Relaxed crystal structures

C2N2SeS2 (Pnma), relaxed in r2SCAN+rVV10:
{"group": "Pnma", "cell": {"a": 9.62, "b": 12.861, "c": 4.288}, "sites": [["C", "8d", 0.1964, 0.108, -0.001], ["N", "8d", 0.204, 0.6008, 0.3462], ["Se", "4c", 0.4509, 0.25, 0.5111], ["S", "8d", 0.0556, 0.1163, 0.226]]}

C4H6ON2S2 (P-1), relaxed in r2SCAN+rVV10:
{"group": "P-1", "cell": {"a": 5.754, "b": 8.097, "c": 8.741, "alpha": 116.1, "beta": 92.56, "gamma": 110.3}, "sites": [["C", "2i", 0.0819, 0.4599, 0.2566], ["C", "2i", 0.1671, 0.3581, 0.7671], ["C", "2i", 0.2123, 0.1985, 0.1998], ["C", "2i", 0.3968, 0.1595, 0.2914], ["H", "2i", 0.0149, 0.1009, 0.1824], ["H", "2i", 0.2449, 0.1825, 0.0726], ["H", "2i", 0.3782, 0.6164, 1.0054], ["H", "2i", 0.3579, 0.1755, 0.4173], ["H", "2i", 0.3759, 0.005, 0.2085], ["H", "2i", 0.4069, 0.7382, 0.6875], ["O", "2i", 0.2465, 0.4071, 0.3108], ["N", "2i", 0.0955, 0.6523, 0.8874], ["N", "2i", 0.2303, 0.5462, 0.8962], ["S", "2i", 0.0929, 0.7003, 0.3871], ["S", "2i", 0.3054, 0.2033, 0.7523]]}

C6N4S2Cl2 (P21/c), relaxed in r2SCAN+rVV10:
{"group": "P2_1/c", "cell": {"a": 3.737, "b": 7.42, "c": 15.524, "beta": 103.57}, "sites": [["C", "4e", 0.0344, 0.0971, 0.0786], ["C", "4e", 0.1683, 0.6679, 0.5065], ["C", "4e", 0.2038, 0.5719, 0.5856], ["N", "4e", 0.0339, 0.2127, 0.1459], ["N", "4e", 0.3126, 0.6677, 0.999], ["S", "4e", 0.1953, 0.614, 0.8963], ["Cl", "4e", 0.4433, 0.658, 0.6838]]}

C6N4S2Cl2 (P21/c), relaxed in r2SCAN+rVV10:
{"group": "P2_1/c", "cell": {"a": 3.69, "b": 8.046, "c": 28.09, "beta": 90.61}, "sites": [["C", "4e", 0.6089, 0.3154, 0.1347], ["C", "4e", 0.4467, 0.2724, 0.0923], ["C", "4e", 0.6692, 0.1898, 0.1702], ["C", "4e", 0.3423, 0.1034, 0.0838], ["C", "4e", 0.5686, 1.0194, 0.163], ["C", "4e", 0.3984, 0.9753, 0.1188], ["Cl", "4e", 0.7445, 0.513, 0.1465], ["Cl", "4e", 0.3614, 0.4144, 0.0484], ["N", "4e", 0.8227, 0.2163, 0.2128], ["N", "4e", 0.1845, 0.0478, 0.044], ["N", "4e", 0.6515, 0.9209, 0.1996], ["N", "4e", 0.2797, 0.8271, 0.1047], ["S", "4e", 0.8339, 1.0391, 0.2398], ["S", "4e", 0.1188, 0.8501, 0.0514]]}
